Relaxed structures: amorphous C72B28 at 3.122 g/cm³

A learned potential made each cell by melting and quenching, and DFT then relaxed it at 0 K.

A cell of the glass, at a fixed density (28 B and 72 C atoms), relaxed in r2SCAN+rVV10:
100
Lattice="8.5314 0 0 0 8.5314 0 0 0 8.5314" pbc="T T T"
C 3.283 0.193 0.021
C 2.037 7.967 0.212
C 6.3 2.2 0.32
C 6.367 0.716 0.389
B 1.265 0.769 0.416
B 4.335 2.711 0.424
C 3.91 6.005 0.519
C 8.477 3.407 0.744
C 3.717 1.21 0.897
B 1.492 3.089 0.93
B 2.662 6.834 1.076
C 7.997 7.721 1.129
C 7.411 2.619 1.211
C 0.687 5.596 1.207
B 5.187 1.307 1.255
C 6.19 5.216 1.32
C 5.028 6.154 1.445
C 7.12 0.166 1.644
C 1.559 1.655 1.643
B 3.604 4.893 1.601
C 4.342 3.522 1.727
C 0.1 6.747 1.854
B 0.648 4.223 2.04
C 2.951 1.497 2.129
B 7.805 1.469 2.227
B 7.333 5.839 2.203
C 5.573 4.092 2.313
B 2.324 3.911 2.406
C 6.849 3.179 2.453
C 3.41 2.839 2.736
C 2.511 6.77 2.675
B 5.001 7.163 2.663
C 5.487 1.102 2.806
C 0.694 1.474 2.842
C 6.169 8.265 2.779
C 3.577 7.681 2.917
C 3.005 5.347 3.04
C 7.938 3.903 3.147
B 0.991 7.104 3.103
C 6.544 1.993 3.2
C 3.26 0.537 3.332
B 1.488 5.011 3.379
C 0.944 0.167 3.594
C 7.613 5.326 3.612
C 4.471 1.169 3.914
B 5.133 4.218 3.877
C 0.458 5.87 4.009
C 4.074 2.67 4.081
C 6.858 8.068 4.12
B 0.879 2.3 4.214
C 4.615 6.575 4.246
C 2.178 0.399 4.294
C 3.946 5.211 4.272
B 8.359 8.119 4.369
C 8.149 3.09 4.455
C 6.793 2.137 4.564
B 6.769 4.939 4.92
B 6.192 6.846 4.894
C 6.468 0.717 5.13
B 5.905 3.336 5.122
C 4.933 0.455 5.19
C 3.232 2.969 5.3
C 1.901 2.246 5.443
C 4.612 7.464 5.35
B 0.545 5.415 5.508
C 8.114 4.063 5.56
C 3.27 4.507 5.57
C 2.344 0.681 5.692
C 8.503 8.08 5.856
C 6.772 6.139 6.123
C 2.055 5.208 6.18
C 7.379 0.525 6.273
B 3.904 0.911 6.314
C 8.25 6.577 6.256
C 4.018 2.415 6.495
C 5.263 3.318 6.489
C 1.22 0.094 6.56
B 2.54 6.598 6.63
C 3.964 7.132 6.627
C 8.286 3.266 6.802
C 4.191 4.418 6.811
B 8.037 1.736 6.933
C 1.246 2.595 6.898
C 6.099 5.873 7.44
C 1.577 7.453 7.427
C 0.861 1.236 7.531
C 1.689 4.765 7.517
B 4.46 5.781 7.497
C 4.139 8.356 7.489
C 0.272 6.691 7.617
B 6.962 8.523 7.619
C 3.569 3.26 7.653
B 6.047 3.308 7.813
C 2.097 3.427 7.945
B 8.081 4.219 8.069
C 6.377 7.102 8.115
B 5.457 8.233 8.211
C 0.66 5.439 8.253
C 7.825 7.471 8.327
C 6.513 4.719 8.36

A cell of the glass, at a fixed density (28 B and 72 C atoms), relaxed in r2SCAN+rVV10:
100
Lattice="8.5314 0 0 0 8.5314 0 0 0 8.5314" pbc="T T T"
C 7.117 3.557 0.037
C 3.59 4.808 0.107
C 5.011 4.95 0.143
C 8.391 0.901 0.252
C 0.132 7.985 0.31
C 5.078 2.375 0.409
C 2.704 5.876 0.355
C 5.347 8.459 0.576
C 2.422 1.291 0.705
C 5.886 1.282 0.653
C 5.758 3.734 0.654
C 7.796 5.776 0.688
C 5.481 6.165 0.895
C 3.276 7.165 0.873
C 1.015 1.432 1.113
C 0.747 2.872 1.092
C 7.271 1.417 1.194
C 7.831 2.977 1.208
C 6.56 5.637 1.72
C 4.417 6.744 1.733
B 3.459 1.731 1.753
C 1.606 3.657 1.82
B 0.274 5.9 1.79
B 0.69 7.832 1.791
B 2.328 5.949 2.015
C 2.234 7.578 1.96
C 6.142 4.207 2.104
C 5.018 8.078 2.13
C 2.886 3.19 2.247
C 1.25 4.957 2.353
C 0.558 0.933 2.492
C 7.384 3.554 2.542
C 7.668 1.013 2.628
C 4.021 0.567 2.745
B 3.864 4.247 2.703
C 3.727 5.798 2.745
C 8.341 6.949 2.821
C 6.914 6.472 2.903
B 6.908 2.224 3.15
C 5.156 3.686 3.166
C 5.983 7.632 3.221
C 2.892 8.151 3.192
B 2.352 2.536 3.503
C 1.235 1.411 3.727
C 5.554 2.313 3.704
C 0.85 4.792 3.739
C 7.963 4.341 3.789
B 7.3 0.083 3.853
B 3.372 6.796 3.927
C 4.661 1.137 3.991
C 7.075 5.592 4.165
C 8.468 7.414 4.187
C 2.04 0.205 4.296
B 4.746 4.399 4.441
B 5.679 0.013 4.524
C 0.504 2.271 4.736
B 5.125 6.907 4.665
C 2.837 2.702 4.906
B 7.835 3.239 4.876
C 1.473 5.208 4.873
C 5.786 5.43 4.862
C 1.191 7.673 4.891
C 2.226 6.478 5.021
C 7.704 6.56 5.143
C 3.757 1.51 5.172
C 6.804 0.719 5.364
B 6.067 2.223 5.404
C 2.927 0.366 5.522
C 3.808 3.702 5.45
C 1.47 2.859 5.604
B 3.646 7.477 5.622
B 6.372 7.617 5.904
C 6.925 3.48 6.042
C 4.623 2.396 6.086
C 1.468 4.33 6.054
C 6.073 4.69 6.079
B 7.989 0.524 6.3
C 0.683 8.064 6.267
C 2.998 4.466 6.455
B 2.913 6.072 6.64
B 7.995 6.938 6.627
B 2.006 0.553 6.802
B 1.098 2.073 6.992
C 5.63 6.988 7.133
C 4.155 7.174 7.083
B 5.432 5.418 7.216
B 7.316 2.767 7.325
C 8.183 1.533 7.42
C 0.866 4.78 7.421
B 4.2 2.432 7.609
C 1.745 6.068 7.75
B 1.041 7.447 7.688
C 3.091 3.701 7.834
B 2.513 2.126 7.905
C 2.915 0.541 8.094
B 1.448 3.461 8.152
B 8.044 4.733 8.171
C 3.922 8.073 8.348
C 7.595 7.028 8.371
C 6.093 7.273 8.519

A cell of the glass, at a fixed density (28 B and 72 C atoms), relaxed in r2SCAN+rVV10:
100
Lattice="8.5314 0 0 0 8.5314 0 0 0 8.5314" pbc="T T T"
C 8.108 1.447 0.165
C 0.792 0.491 0.28
B 4.146 2.606 0.339
C 1.63 6.353 0.259
B 5.796 2.024 0.578
C 3.961 4.133 0.594
B 7.337 5.771 0.62
C 8.115 2.874 0.844
B 2.613 3.382 0.796
C 6.643 3.376 0.79
C 6.316 8.054 0.764
C 6.882 0.88 0.957
B 4.602 6.361 1.494
C 2.962 8.453 1.457
C 1.437 0.266 1.658
C 1.925 6.338 1.73
C 4.515 1.969 1.797
C 4.633 4.727 1.769
B 0.391 3.327 2.032
C 3.254 6.989 2.034
C 1.894 2.957 2.072
C 5.955 3.895 2.071
C 7.747 5.742 2.143
C 5.722 7.569 2.086
C 3.724 0.896 2.336
C 1.039 7.498 2.409
C 7.29 0.907 2.484
C 1.521 1.518 2.573
C 5.446 2.625 2.632
B 1.617 5.053 2.57
C 8.153 7.075 2.596
C 0.148 4.71 2.69
B 6.488 5.13 2.777
C 7.047 7.951 2.888
B 3.91 4.406 3.107
B 4.68 8.403 3.075
C 2.479 3.822 3.21
B 0.076 1.419 3.258
C 6.315 1.777 3.436
C 2.68 1.258 3.458
C 3.365 7.152 3.581
C 1.765 7.395 3.726
C 8.463 3.765 3.872
C 5.546 0.65 4.143
C 6.079 5.351 4.212
B 2.867 2.526 4.315
B 2.605 8.497 4.313
B 7.358 2.552 4.396
C 4.623 4.896 4.39
C 6.612 8.09 4.353
B 1.396 3.886 4.522
B 0.907 6.557 4.598
C 8.41 1.312 4.802
C 3.857 6.184 4.757
B 7.265 4.37 4.853
C 6.185 6.729 4.939
C 4.159 2.52 5.085
C 7.716 0.084 5.274
C 1.487 5.275 5.279
C 4.91 1.271 5.385
C 8.436 7.33 5.53
C 4.464 3.887 5.597
C 4.844 6.95 5.628
C 1.796 2.779 5.669
C 2.793 5.762 5.763
C 2.699 8.352 5.868
C 0.694 1.809 5.965
C 7.241 6.52 5.998
B 4.242 8.442 6.022
B 6.754 2.85 6.184
C 7.828 5.141 6.155
C 5.654 3.889 6.399
B 1.78 0.825 6.483
C 5.887 1.53 6.538
B 6.814 0.253 6.554
C 3.404 4.533 6.572
C 0.686 5.482 6.568
C 2.341 7.06 6.575
C 0.816 7.014 6.716
C 2.438 3.401 6.822
B 5.24 6.367 7.023
B 8.201 2.286 7.149
B 7.685 4.013 7.247
C 6.699 7.296 7.203
C 5.596 4.802 7.446
C 4.339 0.287 7.755
C 4.991 1.567 7.778
C 4.157 4.948 7.89
C 2.01 0.912 8.012
B 2.732 2.273 7.98
B 1.2 5.069 7.983
C 2.808 7.04 8.035
C 1.703 3.56 8.092
B 5.312 7.67 8.138
C 0.303 3.486 8.206
C 4.157 6.415 8.306
B 0.428 7.478 8.254
C 6.711 4.572 8.392
C 7.403 7.14 8.52
C 3.07 8.488 8.458

A cell of the glass, at a fixed density (28 B and 72 C atoms), relaxed in r2SCAN+rVV10:
100
Lattice="8.5314 0 0 0 8.5314 0 0 0 8.5314" pbc="T T T"
C 5.463 0.824 0.005
C 2.143 1.279 0.005
C 3.215 2.426 0.127
C 7.997 0.783 0.172
C 1.253 4.019 0.173
C 0.335 5.259 0.167
C 2.771 4.041 0.282
C 6.29 5.102 0.41
B 0.954 6.687 0.418
B 7.354 7.916 0.523
B 6.702 1.535 0.554
B 3.441 7.811 0.568
B 0.674 1.537 0.896
C 4.788 8.434 0.926
B 3.659 5.118 0.957
C 7.662 4.854 1.085
C 0.687 3.048 1.34
C 3.075 6.516 1.324
B 3.968 2.602 1.43
C 5.171 4.832 1.387
C 1.809 0.679 1.52
C 6.633 2.659 1.474
C 5.318 3.31 1.787
C 1.161 7.96 1.835
C 7.819 3.52 1.85
C 1.696 6.689 1.872
C 7.47 7.219 1.93
B 7.962 5.785 2.243
C 5.291 8.446 2.299
B 1.831 3.168 2.384
B 2.959 0.973 2.517
B 6.464 1.215 2.63
C 6.084 7.123 2.61
C 3.132 2.439 2.73
C 5.387 5.61 2.711
C 8.486 8.052 2.674
B 3.531 6.978 2.78
C 7.932 0.831 3.016
B 1.19 5.715 2.96
C 3.935 8.449 3.107
C 1.891 4.424 3.201
C 5.317 3.311 3.295
B 7.504 4.049 3.487
C 4.073 5.807 3.522
C 6.029 4.592 3.683
C 3.905 3.225 3.763
C 3.295 4.597 3.848
C 6.031 2.086 3.884
B 8.26 5.584 4.036
C 6.359 7.304 3.985
C 0.319 7.582 4.078
C 0.01 1.345 4.173
C 1.153 6.437 4.264
C 1.247 3.74 4.356
C 4.342 0.144 4.517
C 7.552 6.936 4.608
B 1.03 2.355 4.719
B 7.384 2.392 4.792
C 0.692 0.17 4.895
C 5.064 1.454 4.901
B 4.62 6.201 4.939
C 5.382 7.688 4.851
B 8.385 4.044 4.97
C 4.169 2.644 5.114
B 2.324 4.668 5.112
C 5.663 4.94 5.14
C 2.045 0.445 5.339
C 1.939 6.143 5.475
C 3.279 8.251 5.532
C 3.268 6.757 5.7
C 1.977 1.749 5.815
B 4.918 3.8 5.755
C 7.389 7.395 6.054
C 5.983 8.016 6.138
C 5.804 1.064 6.207
C 3.134 2.574 6.172
B 8.456 8.46 6.317
C 7.082 1.929 6.382
C 2.487 3.889 6.524
B 6.421 5.175 6.455
C 8.477 4.127 6.614
C 1.205 6.422 6.741
B 3.76 0.021 6.987
B 3.966 6.228 6.961
C 7.347 6.281 6.993
B 7.167 3.351 7.064
C 8.237 1.158 7.184
C 1.17 3.491 7.245
C 0.068 5.516 7.202
C 5.161 7.288 7.248
C 4.793 1.18 7.306
B 1.072 1.915 7.281
C 4.709 3.767 7.277
C 4.029 2.415 7.427
C 3.5 4.672 7.448
C 6.057 4.219 7.68
C 1.47 7.401 7.7
C 2.581 8.403 7.966
B 6.386 6.465 8.191
C 5.744 7.874 8.494

A cell of the glass, at a fixed density (28 B and 72 C atoms), relaxed in r2SCAN+rVV10:
100
Lattice="8.5314 0 0 0 8.5314 0 0 0 8.5314" pbc="T T T"
C 2.533 3.84 0.106
C 0.468 5.41 0.094
C 5.007 3.361 0.243
C 0.062 6.8 0.448
B 4.977 0.174 0.517
B 8.095 3.118 0.474
C 2.767 6.536 0.505
C 2.135 7.918 0.527
C 0.735 1.868 0.671
B 5.846 5.68 0.711
C 3.233 0.46 0.763
C 7.811 1.498 0.786
C 7.157 6.753 0.93
C 8.42 4.462 1.252
C 0.876 7.586 1.449
B 2.928 3.667 1.504
C 4.425 3.791 1.58
C 3.565 6.36 1.606
B 7.126 5.243 1.692
C 5.798 0.13 1.774
C 2.955 1.385 1.78
C 4.633 5.349 1.782
B 8.481 0.095 2.046
B 6.964 1.088 2.038
C 1.527 1.786 1.966
C 6.972 7.745 2.047
C 1.847 3.178 2.446
C 0.798 4.276 2.38
B 4.471 0.185 2.491
B 1.668 5.491 2.676
C 3.692 7.401 2.716
C 4.848 2.961 2.78
C 1.172 6.929 2.81
C 3.925 1.614 2.936
C 0.822 0.944 3.031
B 6.361 3.003 3.182
C 6.559 5.516 3.21
C 5.027 5.436 3.271
C 7.09 7.02 3.442
C 7.064 1.721 3.453
C 2.37 7.57 3.475
C 0.08 4.154 3.728
B 2.139 2.874 3.944
B 4.505 4.035 3.89
C 7.126 4.261 3.873
C 2.492 5.289 3.936
C 4.312 6.643 3.878
C 1.947 0.378 3.953
C 8.472 1.667 3.995
C 0.027 6.823 3.974
C 2.974 1.542 4.174
B 6.018 1.013 4.377
C 0.591 2.961 4.42
C 2.857 4.102 4.491
C 2.852 6.532 4.514
C 6.406 7.961 4.48
B 0.325 5.378 4.688
B 5.094 7.47 4.924
C 5.228 3.433 5.244
C 0.196 7.615 5.24
C 1.307 0.09 5.262
C 0.053 0.889 5.274
C 5.145 1.939 5.427
C 6.631 3.965 5.359
C 3.647 1.604 5.601
B 7.271 8.455 5.676
B 0.545 3.301 5.87
C 2.971 4.103 5.989
C 4.383 4.304 5.984
C 0.641 4.843 6.148
B 6.372 5.369 6.052
C 2.651 6.549 6.058
C 4.914 5.514 6.289
C 4.598 7.853 6.35
B 2.208 8.102 6.436
C 3.571 0.387 6.49
B 0.006 1.779 6.536
C 2.912 2.662 6.488
C 7.209 2.938 6.485
C 4.052 6.57 6.462
C 8.167 7.233 6.548
C 2.082 5.234 6.578
C 6.03 1.871 6.722
C 1.483 2.42 6.918
C 7.272 6.164 6.95
C 6.642 0.531 6.988
C 8.242 5.043 7.363
B 5.627 8.001 7.59
C 7.436 3.784 7.692
C 1.051 1.282 7.793
C 0.118 7.764 7.81
C 1.473 8.358 7.773
B 4.004 0.787 7.947
B 3.629 3.161 7.856
B 7.788 0.636 8.01
B 5.113 2.08 8.013
C 6.338 6.688 8.139
B 2.06 5.33 8.212
B 1.298 3.087 8.279
B 6.232 4.212 8.524

A cell of the glass, at a fixed density (28 B and 72 C atoms), relaxed in r2SCAN+rVV10:
100
Lattice="8.5314 0 0 0 8.5314 0 0 0 8.5314" pbc="T T T"
C 6.717 2.131 0.181
C 1.906 1.619 0.291
C 6.345 4.53 0.282
C 6.906 8.04 0.447
C 4.832 4.302 0.487
C 0.013 3.212 0.597
C 8.356 7.527 0.649
C 2.482 0.291 0.741
C 4.015 0.285 0.846
C 0.607 1.967 0.846
C 7.015 3.376 0.836
C 8.265 5.989 0.808
C 5.933 6.945 0.824
C 4.121 2.984 1.013
B 6.839 0.914 1.133
C 6.745 5.713 1.173
B 4.498 7.367 1.209
B 2.114 4.57 1.328
C 3.257 6.324 1.329
B 4.742 1.588 1.445
C 8.352 1.085 1.809
B 4.117 5.049 1.753
C 0.789 5.312 1.786
C 0.428 8.259 1.904
C 3.074 3.523 2.147
C 1.942 8.409 2.066
B 0.097 3.965 2.205
C 7.016 3.742 2.259
C 5.879 1.457 2.505
C 2.534 7.048 2.463
C 6.482 5.07 2.561
B 2.067 2.446 2.743
C 1.381 6.126 2.904
C 6.769 2.588 3.011
C 5.072 5.341 2.987
C 2.31 0.949 3.137
C 8.138 1.852 3.103
B 0.27 7.292 3.121
C 0.677 2.901 3.207
B 4.946 6.819 3.399
C 7.411 6.955 3.533
B 3.263 4.153 3.559
C 3.518 7.352 3.582
C 6.17 0.549 3.723
C 7.293 5.564 3.742
B 3.623 0.356 3.942
C 1.967 5.105 3.907
C 6.187 7.635 3.874
C 4.925 1.158 4.135
C 7.425 1.271 4.294
B 1.006 3.857 4.342
C 6.659 2.614 4.504
C 4.948 5.005 4.507
B 2.28 1.036 4.716
C 4.256 3.623 4.748
B 8.145 4.956 4.789
C 0.144 7.446 4.755
C 5.207 2.372 4.881
C 3.087 6.944 5.022
B 6.408 5.018 5.137
C 2.051 5.814 5.207
B 7.062 7.515 5.222
C 7.229 3.7 5.293
B 1.104 0.003 5.396
B 8.01 0.441 5.408
B 4.283 6.091 5.517
C 0.533 6.165 5.547
C 2.738 8.257 5.629
B 2.362 2.278 5.806
C 1.392 3.622 5.837
C 3.445 3.658 5.938
C 2.405 4.735 6.201
B 5.173 1.828 6.51
C 6.377 5.653 6.598
C 7.106 6.952 6.645
C 7.44 3.383 6.71
C 0.36 0.549 6.814
C 7.461 0.786 6.867
C 3.756 2.573 6.908
C 0.438 3.207 6.901
C 4.939 5.888 6.87
C 0.065 6.481 6.958
C 2.982 0.001 7.101
C 5.345 0.347 7.116
B 1.06 1.833 7.129
C 6.781 2.124 7.235
B 2.668 1.503 7.279
C 6.665 8.238 7.427
C 7.042 4.697 7.499
C 2.663 5.157 7.61
B 4.182 4.972 7.81
B 0.646 7.72 7.755
C 4.286 8.31 7.8
C 8.382 5.322 7.939
B 4.956 6.91 8.012
C 0.656 4.03 8.095
C 2.131 7.834 8.142
C 2.09 4.092 8.438
B 3 2.813 8.459
B 2.574 6.427 8.459
